Relaxed structures from a DFT study of an adlayer of CO on Rh(111)

They can include metastable forms and reference structures, such as a clean host or a free molecule. Learned potentials proposed many of the starting structures, and made any amorphous part.

A slab (C8O8Rh64), relaxed in rev-vdW-DF2 with the first 32 atoms held:
80
Lattice="10.7803 0 0 -5.3901 9.336 0 0 0 25" pbc="T T F"
Rh 0 1.556 6
Rh 2.695 1.556 6
Rh 5.39 1.556 6
Rh 8.085 1.556 6
Rh -1.347 3.89 6
Rh 1.347 3.89 6
Rh 4.043 3.89 6
Rh 6.738 3.89 6
Rh -2.695 6.224 6
Rh 0 6.224 6
Rh 2.695 6.224 6
Rh 5.39 6.224 6
Rh -4.043 8.558 6
Rh -1.348 8.558 6
Rh 1.348 8.558 6
Rh 4.043 8.558 6
Rh 1.347 0.778 8.2
Rh 4.043 0.778 8.2
Rh 6.738 0.778 8.2
Rh 9.433 0.778 8.2
Rh 0 3.112 8.2
Rh 2.695 3.112 8.2
Rh 5.39 3.112 8.2
Rh 8.085 3.112 8.2
Rh -1.347 5.446 8.2
Rh 1.347 5.446 8.2
Rh 4.043 5.446 8.2
Rh 6.738 5.446 8.2
Rh -2.695 7.78 8.2
Rh 0 7.78 8.2
Rh 2.695 7.78 8.2
Rh 5.39 7.78 8.2
Rh 8.073 0.003 10.361
Rh 10.765 -0.001 10.403
Rh 1.337 2.333 10.361
Rh 4.037 2.348 10.357
Rh 6.736 2.338 10.373
Rh 9.425 2.336 10.365
Rh -0.006 4.679 10.36
Rh 2.697 4.675 10.364
Rh 5.386 4.668 10.412
Rh 8.08 4.669 10.368
Rh -1.348 7 10.402
Rh 1.348 7.002 10.363
Rh 4.042 7.004 10.382
Rh 6.725 7.002 10.364
Rh -2.705 9.331 10.369
Rh -0.005 9.333 10.368
Rh 2.684 1.562 12.509
Rh 1.333 3.89 12.509
Rh 2.681 6.229 12.517
Rh -4.039 8.563 12.527
Rh 1.327 8.551 12.505
Rh 8.072 1.544 12.597
Rh 5.358 1.555 12.573
Rh -1.32 3.898 12.572
Rh -2.705 6.246 12.584
Rh 0.004 1.569 12.686
Rh 3.996 3.896 12.689
Rh 6.74 3.886 12.684
Rh 0.032 6.231 12.695
Rh 5.376 6.245 12.678
Rh -1.365 8.582 12.692
Rh 4.008 8.576 12.685
C 6.693 2.192 13.99
C -2.581 4.727 13.977
C 3.447 8.643 14.448
C 0.109 1.813 14.512
C 3.686 3.736 14.502
C 0.368 6.128 14.506
C 5.508 6.364 14.515
C -1.518 8.788 14.519
O 6.669 2.119 15.173
O -2.504 4.772 15.16
O 3.514 3.646 15.639
O 0.57 6.072 15.64
O 3.141 8.68 15.561
O 0.172 1.946 15.656
O 5.587 6.429 15.662
O -1.605 8.903 15.662

A slab (C10O10Rh64), relaxed in rev-vdW-DF2 with the first 32 atoms held:
84
Lattice="10.7803 0 0 -5.3901 9.336 0 0 0 25" pbc="T T F"
Rh 0 1.556 6
Rh 2.695 1.556 6
Rh 5.39 1.556 6
Rh 8.085 1.556 6
Rh -1.347 3.89 6
Rh 1.347 3.89 6
Rh 4.043 3.89 6
Rh 6.738 3.89 6
Rh -2.695 6.224 6
Rh 0 6.224 6
Rh 2.695 6.224 6
Rh 5.39 6.224 6
Rh -4.043 8.558 6
Rh -1.348 8.558 6
Rh 1.348 8.558 6
Rh 4.043 8.558 6
Rh 1.347 0.778 8.2
Rh 4.043 0.778 8.2
Rh 6.738 0.778 8.2
Rh 9.433 0.778 8.2
Rh 0 3.112 8.2
Rh 2.695 3.112 8.2
Rh 5.39 3.112 8.2
Rh 8.085 3.112 8.2
Rh -1.347 5.446 8.2
Rh 1.347 5.446 8.2
Rh 4.043 5.446 8.2
Rh 6.738 5.446 8.2
Rh -2.695 7.78 8.2
Rh 0 7.78 8.2
Rh 2.695 7.78 8.2
Rh 5.39 7.78 8.2
Rh 2.691 0.003 10.375
Rh 5.387 0.002 10.372
Rh 8.081 0 10.365
Rh 10.767 0.007 10.36
Rh 1.352 2.331 10.382
Rh 4.038 2.337 10.375
Rh 6.733 2.338 10.363
Rh 9.428 2.335 10.373
Rh -0.003 4.671 10.373
Rh 2.683 4.676 10.361
Rh 5.388 4.677 10.385
Rh 8.082 4.67 10.362
Rh -1.354 7.005 10.363
Rh 1.346 7.006 10.365
Rh 4.051 6.997 10.371
Rh 6.729 6.999 10.385
Rh 8.053 1.516 12.569
Rh -0.016 1.578 12.636
Rh 5.368 1.585 12.588
Rh -1.358 3.896 12.643
Rh 1.32 3.893 12.637
Rh 4.035 3.889 12.64
Rh 6.738 3.889 12.645
Rh -2.694 6.224 12.645
Rh 2.697 6.222 12.592
Rh 0.018 6.272 12.569
Rh -4.046 8.565 12.639
Rh -1.384 8.562 12.589
Rh 4.045 8.558 12.592
Rh 2.712 1.546 12.679
Rh 5.353 6.245 12.672
Rh 1.333 8.566 12.739
C 10.736 0.038 14.032
C 2.64 4.686 14.032
C 5.439 3.117 14.068
C -0.065 3.152 14.103
C -2.667 4.652 14.087
C -2.671 7.736 14.068
C 7.425 0.483 14.176
C 0.602 7.329 14.176
C 2.759 1.518 14.533
C 5.293 6.281 14.526
O 5.418 3.034 15.242
O 2.648 4.767 15.21
O -2.612 7.794 15.242
O 5.28 9.327 15.21
O 7.484 0.582 15.339
O -0.04 3.136 15.277
O -2.686 4.663 15.263
O 0.55 7.228 15.339
O 2.771 1.511 15.679
O 5.278 6.29 15.672

A slab (C10O10Rh64), relaxed in rev-vdW-DF2 with the first 32 atoms held:
84
Lattice="10.7803 0 0 -5.3901 9.336 0 0 0 25" pbc="T T F"
Rh 0 1.556 6
Rh 2.695 1.556 6
Rh 5.39 1.556 6
Rh 8.085 1.556 6
Rh -1.347 3.89 6
Rh 1.347 3.89 6
Rh 4.043 3.89 6
Rh 6.738 3.89 6
Rh -2.695 6.224 6
Rh 0 6.224 6
Rh 2.695 6.224 6
Rh 5.39 6.224 6
Rh -4.043 8.558 6
Rh -1.348 8.558 6
Rh 1.348 8.558 6
Rh 4.043 8.558 6
Rh 1.347 0.778 8.2
Rh 4.043 0.778 8.2
Rh 6.738 0.778 8.2
Rh 9.433 0.778 8.2
Rh 0 3.112 8.2
Rh 2.695 3.112 8.2
Rh 5.39 3.112 8.2
Rh 8.085 3.112 8.2
Rh -1.347 5.446 8.2
Rh 1.347 5.446 8.2
Rh 4.043 5.446 8.2
Rh 6.738 5.446 8.2
Rh -2.695 7.78 8.2
Rh 0 7.78 8.2
Rh 2.695 7.78 8.2
Rh 5.39 7.78 8.2
Rh 2.693 0 10.378
Rh 8.083 0.006 10.352
Rh 10.77 0.005 10.358
Rh -1.349 2.339 10.362
Rh 1.357 2.333 10.38
Rh 4.037 2.335 10.372
Rh 6.736 2.341 10.357
Rh -2.699 4.675 10.362
Rh -0.004 4.679 10.382
Rh 2.682 4.679 10.362
Rh 5.387 4.679 10.382
Rh -1.35 7.002 10.378
Rh 1.345 7.012 10.393
Rh 4.047 6.995 10.37
Rh 6.73 6.998 10.386
Rh -0.01 9.334 10.368
Rh 8.067 1.543 12.493
Rh 5.397 1.574 12.581
Rh 1.333 3.883 12.631
Rh 4.046 3.883 12.634
Rh -2.7 6.229 12.642
Rh 2.691 6.231 12.585
Rh -4.049 8.564 12.644
Rh -1.369 8.56 12.586
Rh 4.031 8.576 12.579
Rh 2.718 1.545 12.676
Rh -0.019 1.575 12.653
Rh -1.359 3.882 12.659
Rh 6.742 3.883 12.652
Rh 5.352 6.246 12.671
Rh 0.011 6.262 12.663
Rh 1.359 8.587 12.669
C 10.702 0.034 14.037
C 2.68 4.66 14.016
C -0.089 3.07 14.112
C 5.471 3.058 14.069
C 8.073 4.613 14.089
C -2.727 7.772 14.061
C 2.756 1.521 14.528
C 0.031 6.304 14.515
C 5.298 6.264 14.524
C 1.53 8.997 14.472
O 5.44 2.975 15.244
O 2.681 4.746 15.196
O -2.647 7.819 15.236
O 5.23 9.304 15.214
O -0.046 3.091 15.287
O 8.069 4.652 15.266
O 1.636 9.228 15.595
O 2.762 1.515 15.675
O 0.046 6.322 15.662
O 5.284 6.264 15.67

A slab (C10O10Rh64), relaxed in rev-vdW-DF2 with the first 32 atoms held:
84
Lattice="10.7803 0 0 -5.3901 9.336 0 0 0 25" pbc="T T F"
Rh 0 1.556 6
Rh 2.695 1.556 6
Rh 5.39 1.556 6
Rh 8.085 1.556 6
Rh -1.347 3.89 6
Rh 1.347 3.89 6
Rh 4.043 3.89 6
Rh 6.738 3.89 6
Rh -2.695 6.224 6
Rh 0 6.224 6
Rh 2.695 6.224 6
Rh 5.39 6.224 6
Rh -4.043 8.558 6
Rh -1.348 8.558 6
Rh 1.348 8.558 6
Rh 4.043 8.558 6
Rh 1.347 0.778 8.2
Rh 4.043 0.778 8.2
Rh 6.738 0.778 8.2
Rh 9.433 0.778 8.2
Rh 0 3.112 8.2
Rh 2.695 3.112 8.2
Rh 5.39 3.112 8.2
Rh 8.085 3.112 8.2
Rh -1.347 5.446 8.2
Rh 1.347 5.446 8.2
Rh 4.043 5.446 8.2
Rh 6.738 5.446 8.2
Rh -2.695 7.78 8.2
Rh 0 7.78 8.2
Rh 2.695 7.78 8.2
Rh 5.39 7.78 8.2
Rh 1.343 2.346 10.365
Rh 4.033 2.343 10.355
Rh 6.733 2.346 10.365
Rh 9.424 2.343 10.355
Rh 0.004 4.67 10.376
Rh 2.684 4.674 10.376
Rh 5.394 4.67 10.376
Rh 8.074 4.674 10.376
Rh -1.351 7.007 10.383
Rh 1.339 7.007 10.358
Rh 4.039 7.007 10.383
Rh 6.729 7.007 10.358
Rh -2.69 9.331 10.373
Rh -0.008 9.332 10.372
Rh 2.7 9.331 10.373
Rh 5.382 9.332 10.372
Rh 0.012 1.552 12.578
Rh 2.671 1.552 12.584
Rh 5.402 1.552 12.578
Rh 8.061 1.552 12.584
Rh -1.35 3.91 12.63
Rh 4.04 3.91 12.63
Rh -2.701 6.229 12.643
Rh -0.013 6.222 12.644
Rh 2.69 6.229 12.643
Rh 5.378 6.222 12.644
Rh -4.051 8.574 12.579
Rh 1.339 8.574 12.579
Rh 1.344 3.863 12.664
Rh 6.734 3.863 12.664
Rh -1.354 8.592 12.667
Rh 4.036 8.592 12.667
C 4.035 2.338 13.975
C 9.425 2.338 13.975
C 1.334 7.01 14.032
C 6.724 7.01 14.032
C -1.367 5.472 14.095
C 4.024 5.472 14.095
C 1.336 3.793 14.518
C 6.725 3.793 14.518
C -1.365 8.643 14.519
C 4.025 8.644 14.519
O 4.039 2.256 15.157
O 9.43 2.256 15.157
O -4.055 7.126 15.208
O 1.335 7.126 15.208
O -1.367 5.458 15.272
O 4.023 5.458 15.272
O 1.334 3.767 15.664
O 6.724 3.766 15.664
O -1.37 8.652 15.666
O 4.02 8.653 15.666

A slab (C10O10Rh64), relaxed in rev-vdW-DF2 with the first 32 atoms held:
84
Lattice="10.7803 0 0 -5.3901 9.336 0 0 0 25" pbc="T T F"
Rh 0 1.556 6
Rh 2.695 1.556 6
Rh 5.39 1.556 6
Rh 8.085 1.556 6
Rh -1.347 3.89 6
Rh 1.347 3.89 6
Rh 4.043 3.89 6
Rh 6.738 3.89 6
Rh -2.695 6.224 6
Rh 0 6.224 6
Rh 2.695 6.224 6
Rh 5.39 6.224 6
Rh -4.043 8.558 6
Rh -1.348 8.558 6
Rh 1.348 8.558 6
Rh 4.043 8.558 6
Rh 1.347 0.778 8.2
Rh 4.043 0.778 8.2
Rh 6.738 0.778 8.2
Rh 9.433 0.778 8.2
Rh 0 3.112 8.2
Rh 2.695 3.112 8.2
Rh 5.39 3.112 8.2
Rh 8.085 3.112 8.2
Rh -1.347 5.446 8.2
Rh 1.347 5.446 8.2
Rh 4.043 5.446 8.2
Rh 6.738 5.446 8.2
Rh -2.695 7.78 8.2
Rh 0 7.78 8.2
Rh 2.695 7.78 8.2
Rh 5.39 7.78 8.2
Rh -1.351 2.342 10.374
Rh 1.335 2.337 10.36
Rh 4.038 2.338 10.353
Rh 6.732 2.337 10.361
Rh -2.69 4.671 10.381
Rh -0.011 4.673 10.382
Rh 2.7 4.665 10.353
Rh 5.384 4.669 10.353
Rh -4.041 7.006 10.382
Rh -1.356 7.006 10.368
Rh 1.337 7.008 10.382
Rh 4.033 7.011 10.36
Rh -5.385 9.332 10.373
Rh -2.698 9.332 10.382
Rh 0 9.329 10.381
Rh 2.686 9.334 10.374
Rh 4.035 3.893 12.48
Rh -0.015 1.554 12.579
Rh 8.092 1.551 12.572
Rh -2.703 6.22 12.632
Rh -0.001 6.224 12.636
Rh -1.349 8.565 12.632
Rh 4.036 8.571 12.58
Rh 2.705 1.568 12.667
Rh 5.37 1.566 12.657
Rh -1.349 3.859 12.672
Rh 1.365 3.902 12.653
Rh 6.718 3.901 12.657
Rh 2.692 6.202 12.653
Rh 5.384 6.209 12.667
Rh -4.075 8.576 12.656
Rh 1.373 8.574 12.672
C 6.666 2.374 14.048
C 4.032 0.9 14.119
C 1.413 2.381 14.054
C 1.395 5.417 14.111
C 6.622 5.39 14.119
C 4.033 6.922 14.054
C -1.361 7.008 14.055
C -1.362 3.804 14.526
C -4.136 8.61 14.511
C 1.413 8.61 14.525
O 1.272 2.309 15.223
O 6.804 2.294 15.216
O -1.365 7.01 15.234
O 4.025 7.079 15.223
O 4.036 0.848 15.293
O 1.365 5.434 15.286
O 6.671 5.413 15.293
O -1.365 3.785 15.672
O -4.156 8.621 15.657
O 1.426 8.621 15.671

A slab (C12O12Rh64), relaxed in rev-vdW-DF2 with the first 32 atoms held:
88
Lattice="10.7803 0 0 -5.3901 9.336 0 0 0 25" pbc="T T F"
Rh 0 1.556 6
Rh 2.695 1.556 6
Rh 5.39 1.556 6
Rh 8.085 1.556 6
Rh -1.347 3.89 6
Rh 1.347 3.89 6
Rh 4.043 3.89 6
Rh 6.738 3.89 6
Rh -2.695 6.224 6
Rh 0 6.224 6
Rh 2.695 6.224 6
Rh 5.39 6.224 6
Rh -4.043 8.558 6
Rh -1.348 8.558 6
Rh 1.348 8.558 6
Rh 4.043 8.558 6
Rh 1.347 0.778 8.2
Rh 4.043 0.778 8.2
Rh 6.738 0.778 8.2
Rh 9.433 0.778 8.2
Rh 0 3.112 8.2
Rh 2.695 3.112 8.2
Rh 5.39 3.112 8.2
Rh 8.085 3.112 8.2
Rh -1.347 5.446 8.2
Rh 1.347 5.446 8.2
Rh 4.043 5.446 8.2
Rh 6.738 5.446 8.2
Rh -2.695 7.78 8.2
Rh 0 7.78 8.2
Rh 2.695 7.78 8.2
Rh 5.39 7.78 8.2
Rh 2.69 -0.001 10.377
Rh 8.08 -0.001 10.377
Rh -1.35 2.338 10.378
Rh 1.339 2.338 10.361
Rh 4.04 2.338 10.377
Rh 6.729 2.338 10.361
Rh -2.69 4.664 10.376
Rh -0.005 4.667 10.377
Rh 2.7 4.664 10.376
Rh 5.385 4.667 10.377
Rh -4.045 7.006 10.377
Rh -1.356 7.006 10.361
Rh 1.345 7.006 10.377
Rh 4.034 7.006 10.361
Rh -5.385 9.332 10.376
Rh 0.005 9.332 10.376
Rh 0 1.547 12.638
Rh 2.706 1.548 12.638
Rh 5.39 1.546 12.638
Rh 8.096 1.548 12.638
Rh 1.354 3.891 12.638
Rh 6.744 3.891 12.638
Rh -2.695 6.215 12.637
Rh 0.011 6.216 12.638
Rh 2.695 6.215 12.637
Rh 5.401 6.216 12.638
Rh -1.341 8.559 12.637
Rh 4.049 8.559 12.637
Rh -1.344 3.886 12.656
Rh 4.047 3.886 12.656
Rh -4.039 8.554 12.656
Rh 1.351 8.554 12.656
C 4.042 0.778 14.096
C 9.432 0.778 14.096
C 1.354 2.328 14.067
C 6.744 2.328 14.067
C 1.347 5.444 14.096
C 6.736 5.445 14.096
C -1.341 6.997 14.067
C 4.049 6.996 14.067
C -1.343 3.884 14.514
C 4.048 3.883 14.514
C -4.037 8.551 14.514
C 1.353 8.55 14.514
O 1.355 2.326 15.246
O 6.745 2.327 15.245
O -1.34 6.995 15.245
O 4.05 6.995 15.245
O 4.043 0.776 15.272
O 9.433 0.775 15.272
O 1.348 5.443 15.272
O 6.738 5.443 15.272
O -1.338 3.88 15.659
O 4.052 3.879 15.659
O -4.033 8.546 15.659
O 1.357 8.546 15.659

A slab (C12O12Rh64), relaxed in rev-vdW-DF2 with the first 32 atoms held:
88
Lattice="10.7803 0 0 -5.3901 9.336 0 0 0 25" pbc="T T F"
Rh 0 1.556 6
Rh 2.695 1.556 6
Rh 5.39 1.556 6
Rh 8.085 1.556 6
Rh -1.347 3.89 6
Rh 1.347 3.89 6
Rh 4.043 3.89 6
Rh 6.738 3.89 6
Rh -2.695 6.224 6
Rh 0 6.224 6
Rh 2.695 6.224 6
Rh 5.39 6.224 6
Rh -4.043 8.558 6
Rh -1.348 8.558 6
Rh 1.348 8.558 6
Rh 4.043 8.558 6
Rh 1.347 0.778 8.2
Rh 4.043 0.778 8.2
Rh 6.738 0.778 8.2
Rh 9.433 0.778 8.2
Rh 0 3.112 8.2
Rh 2.695 3.112 8.2
Rh 5.39 3.112 8.2
Rh 8.085 3.112 8.2
Rh -1.347 5.446 8.2
Rh 1.347 5.446 8.2
Rh 4.043 5.446 8.2
Rh 6.738 5.446 8.2
Rh -2.695 7.78 8.2
Rh 0 7.78 8.2
Rh 2.695 7.78 8.2
Rh 5.39 7.78 8.2
Rh 5.392 0.001 10.379
Rh 8.081 0.001 10.362
Rh 10.774 0.004 10.375
Rh 1.347 2.322 10.379
Rh 4.046 2.322 10.377
Rh 6.74 2.329 10.359
Rh 9.43 2.337 10.374
Rh -2.693 4.668 10.366
Rh -0.004 4.665 10.367
Rh 2.69 4.668 10.37
Rh 5.38 4.664 10.374
Rh -4.042 7.005 10.371
Rh -1.353 7.012 10.359
Rh 1.34 7.013 10.372
Rh 4.036 7.004 10.377
Rh -2.687 9.334 10.371
Rh 8.102 1.576 12.57
Rh 1.312 3.895 12.573
Rh 6.745 3.899 12.624
Rh -2.696 6.196 12.619
Rh -0.009 6.201 12.621
Rh -4.077 8.57 12.603
Rh -0.024 1.576 12.675
Rh 2.69 1.567 12.665
Rh 5.42 1.561 12.673
Rh -1.335 3.86 12.697
Rh 4.006 3.88 12.684
Rh 2.661 6.192 12.705
Rh 5.379 6.208 12.721
Rh -1.352 8.54 12.703
Rh 1.372 8.566 12.672
Rh 4.023 8.551 12.676
C 6.775 2.425 14.036
C 2.537 0.009 14.077
C 5.419 0 14.095
C 4.048 5.403 14.134
C 6.892 5.354 14.103
C 1.241 5.464 14.079
C -1.362 6.853 14.078
C 5.477 7.894 14.105
C 3.398 2.69 14.199
C 2.683 8.408 14.201
C -0.008 1.506 14.532
C -1.357 3.908 14.552
O 6.909 2.361 15.205
O 1.225 5.34 15.248
O -2.854 9.315 15.25
O 5.395 0.025 15.268
O 4.028 5.436 15.305
O 6.886 5.36 15.276
O -1.356 6.841 15.252
O 5.486 7.888 15.277
O 3.412 2.671 15.366
O 2.688 8.383 15.368
O 0.019 1.44 15.676
O -1.378 3.952 15.695

A slab (C13O13Rh64), relaxed in rev-vdW-DF2 with the first 32 atoms held:
90
Lattice="10.7803 0 0 -5.3901 9.336 0 0 0 25" pbc="T T F"
Rh 0 1.556 6
Rh 2.695 1.556 6
Rh 5.39 1.556 6
Rh 8.085 1.556 6
Rh -1.347 3.89 6
Rh 1.347 3.89 6
Rh 4.043 3.89 6
Rh 6.738 3.89 6
Rh -2.695 6.224 6
Rh 0 6.224 6
Rh 2.695 6.224 6
Rh 5.39 6.224 6
Rh -4.043 8.558 6
Rh -1.348 8.558 6
Rh 1.348 8.558 6
Rh 4.043 8.558 6
Rh 1.347 0.778 8.2
Rh 4.043 0.778 8.2
Rh 6.738 0.778 8.2
Rh 9.433 0.778 8.2
Rh 0 3.112 8.2
Rh 2.695 3.112 8.2
Rh 5.39 3.112 8.2
Rh 8.085 3.112 8.2
Rh -1.347 5.446 8.2
Rh 1.347 5.446 8.2
Rh 4.043 5.446 8.2
Rh 6.738 5.446 8.2
Rh -2.695 7.78 8.2
Rh 0 7.78 8.2
Rh 2.695 7.78 8.2
Rh 5.39 7.78 8.2
Rh 2.698 0.001 10.37
Rh 5.397 0.004 10.379
Rh 8.08 0.003 10.377
Rh 10.774 0.002 10.37
Rh 1.346 2.34 10.365
Rh 4.047 2.331 10.368
Rh 6.737 2.325 10.379
Rh 9.421 2.331 10.364
Rh 0.003 4.666 10.363
Rh 2.688 4.666 10.365
Rh 5.39 4.663 10.37
Rh 8.083 4.665 10.37
Rh -1.347 7.004 10.37
Rh 1.344 7.012 10.365
Rh 4.037 7.005 10.37
Rh 6.732 7.005 10.387
Rh 0.02 1.573 12.626
Rh 2.675 1.569 12.63
Rh -1.321 3.897 12.631
Rh 4.019 3.898 12.631
Rh 6.739 3.902 12.625
Rh 0.005 6.194 12.631
Rh 2.689 6.195 12.627
Rh -1.359 8.548 12.625
Rh 4.052 8.55 12.628
Rh 5.376 1.562 12.723
Rh 8.105 1.563 12.718
Rh 1.349 3.887 12.686
Rh -2.687 6.217 12.745
Rh 5.374 6.216 12.737
Rh 1.349 8.534 12.718
Rh -4.045 8.573 12.738
C 1.351 0.953 14.118
C -1.199 2.42 14.091
C 3.875 2.428 14.092
C 6.723 2.477 14.111
C -1.172 5.34 14.122
C 3.886 5.349 14.119
C 6.755 5.294 14.143
C 1.343 6.822 14.092
C -2.556 7.834 14.143
C 5.267 7.846 14.141
C -0.133 9.272 14.111
C 2.819 9.259 14.114
C 1.345 3.885 14.55
O 1.343 0.963 15.29
O -1.185 2.421 15.264
O 3.871 2.43 15.266
O 6.733 2.473 15.282
O -1.175 5.342 15.294
O 6.741 5.297 15.313
O 3.874 5.351 15.29
O 1.349 6.809 15.265
O -2.566 7.845 15.313
O 5.266 7.847 15.312
O -0.125 9.265 15.282
O 2.814 9.262 15.285
O 1.346 3.883 15.693

A slab (C13O13Rh64), relaxed in rev-vdW-DF2 with the first 32 atoms held:
90
Lattice="10.7803 0 0 -5.3901 9.336 0 0 0 25" pbc="T T F"
Rh 0 1.556 6
Rh 2.695 1.556 6
Rh 5.39 1.556 6
Rh 8.085 1.556 6
Rh -1.347 3.89 6
Rh 1.347 3.89 6
Rh 4.043 3.89 6
Rh 6.738 3.89 6
Rh -2.695 6.224 6
Rh 0 6.224 6
Rh 2.695 6.224 6
Rh 5.39 6.224 6
Rh -4.043 8.558 6
Rh -1.348 8.558 6
Rh 1.348 8.558 6
Rh 4.043 8.558 6
Rh 1.347 0.778 8.2
Rh 4.043 0.778 8.2
Rh 6.738 0.778 8.2
Rh 9.433 0.778 8.2
Rh 0 3.112 8.2
Rh 2.695 3.112 8.2
Rh 5.39 3.112 8.2
Rh 8.085 3.112 8.2
Rh -1.347 5.446 8.2
Rh 1.347 5.446 8.2
Rh 4.043 5.446 8.2
Rh 6.738 5.446 8.2
Rh -2.695 7.78 8.2
Rh 0 7.78 8.2
Rh 2.695 7.78 8.2
Rh 5.39 7.78 8.2
Rh 2.692 0.003 10.381
Rh 5.384 0.018 10.383
Rh 8.077 0.002 10.368
Rh 1.329 2.326 10.385
Rh 4.028 2.33 10.366
Rh 6.732 2.346 10.39
Rh 9.421 2.328 10.393
Rh -2.689 4.667 10.393
Rh -0.005 4.668 10.368
Rh 2.695 4.667 10.358
Rh 5.389 4.673 10.367
Rh -4.028 6.995 10.385
Rh -1.348 7.018 10.365
Rh 1.34 7.006 10.358
Rh 4.041 7.006 10.36
Rh -5.382 9.327 10.368
Rh -0.034 1.514 12.644
Rh 5.37 1.608 12.636
Rh 4.055 3.922 12.562
Rh -2.639 6.21 12.64
Rh 0.019 6.198 12.563
Rh 4.007 8.554 12.563
Rh 2.669 1.579 12.675
Rh 8.064 1.557 12.67
Rh -1.335 3.869 12.686
Rh 1.353 3.901 12.678
Rh 6.75 3.908 12.679
Rh 5.381 6.223 12.692
Rh -4.047 8.522 12.669
Rh -1.315 8.567 12.678
Rh 1.349 8.552 12.69
Rh 2.694 6.226 12.751
C 2.685 0.006 14.081
C 4.073 5.26 14.098
C 1.179 5.517 14.095
C 2.845 7.893 14.1
C 2.09 2.82 14.19
C 5.938 7.413 14.195
C 0.043 8.45 14.199
C -0.149 1.01 14.435
C 4.972 1.955 14.427
C -2.158 6.391 14.434
C 7.803 1.429 14.5
C -1.107 3.727 14.518
C 6.76 4.193 14.508
O 2.687 0.005 15.259
O 4.046 5.172 15.271
O 1.104 5.578 15.267
O 2.927 7.924 15.273
O 2.099 2.845 15.358
O 5.912 7.417 15.363
O 0.055 8.429 15.368
O -0.186 0.787 15.562
O 7.663 1.373 15.64
O 4.798 2.1 15.553
O 6.779 4.343 15.648
O -1.946 6.47 15.56
O -0.988 3.636 15.657

A slab (C13O13Rh64), relaxed in rev-vdW-DF2 with the first 32 atoms held:
90
Lattice="10.7803 0 0 -5.3901 9.336 0 0 0 25" pbc="T T F"
Rh 0 1.556 6
Rh 2.695 1.556 6
Rh 5.39 1.556 6
Rh 8.085 1.556 6
Rh -1.347 3.89 6
Rh 1.347 3.89 6
Rh 4.043 3.89 6
Rh 6.738 3.89 6
Rh -2.695 6.224 6
Rh 0 6.224 6
Rh 2.695 6.224 6
Rh 5.39 6.224 6
Rh -4.043 8.558 6
Rh -1.348 8.558 6
Rh 1.348 8.558 6
Rh 4.043 8.558 6
Rh 1.347 0.778 8.2
Rh 4.043 0.778 8.2
Rh 6.738 0.778 8.2
Rh 9.433 0.778 8.2
Rh 0 3.112 8.2
Rh 2.695 3.112 8.2
Rh 5.39 3.112 8.2
Rh 8.085 3.112 8.2
Rh -1.347 5.446 8.2
Rh 1.347 5.446 8.2
Rh 4.043 5.446 8.2
Rh 6.738 5.446 8.2
Rh -2.695 7.78 8.2
Rh 0 7.78 8.2
Rh 2.695 7.78 8.2
Rh 5.39 7.78 8.2
Rh 2.688 0.017 10.372
Rh 5.39 0.005 10.372
Rh 8.079 0.003 10.357
Rh 10.775 -0.001 10.366
Rh -1.335 2.319 10.372
Rh 1.352 2.342 10.394
Rh 6.731 2.33 10.363
Rh 4.046 2.356 10.395
Rh -0.016 4.661 10.393
Rh 2.679 4.684 10.391
Rh 5.383 4.675 10.373
Rh 8.082 4.665 10.371
Rh -1.352 7.01 10.364
Rh 1.323 7.006 10.388
Rh 4.027 6.999 10.373
Rh 6.731 7.001 10.358
Rh 8.108 1.549 12.566
Rh 4.029 3.922 12.632
Rh -2.717 6.206 12.608
Rh -0.052 6.218 12.632
Rh 4.054 8.549 12.649
Rh -4.03 8.554 12.601
Rh 0.025 1.537 12.654
Rh 2.71 1.589 12.676
Rh 5.4 1.561 12.659
Rh -1.354 3.85 12.66
Rh 1.332 3.893 12.698
Rh 6.729 3.887 12.677
Rh 2.641 6.234 12.652
Rh 5.391 6.238 12.692
Rh -1.373 8.56 12.657
Rh 1.342 8.568 12.671
C 8.223 0.171 14.05
C 6.95 5.395 14.103
C -2.779 8.24 14.128
C -0.02 9.143 14.095
C 6.235 2.586 14.168
C 5.013 7.563 14.158
C 4.122 4.482 14.412
C -0.623 6.187 14.408
C 2.242 6.672 14.422
C 0.218 1.19 14.47
C 3.094 1.71 14.488
C -1.641 3.441 14.45
C 1.248 3.93 14.54
O 8.213 0.248 15.225
O 6.289 2.539 15.335
O 6.975 5.438 15.278
O 5.052 7.592 15.329
O -2.834 8.196 15.298
O -0.008 9.137 15.271
O 4.171 4.683 15.544
O -0.856 6.186 15.535
O 2.086 6.844 15.549
O 0.323 1.013 15.6
O 3.298 1.775 15.617
O -1.763 3.245 15.577
O 1.197 3.951 15.69
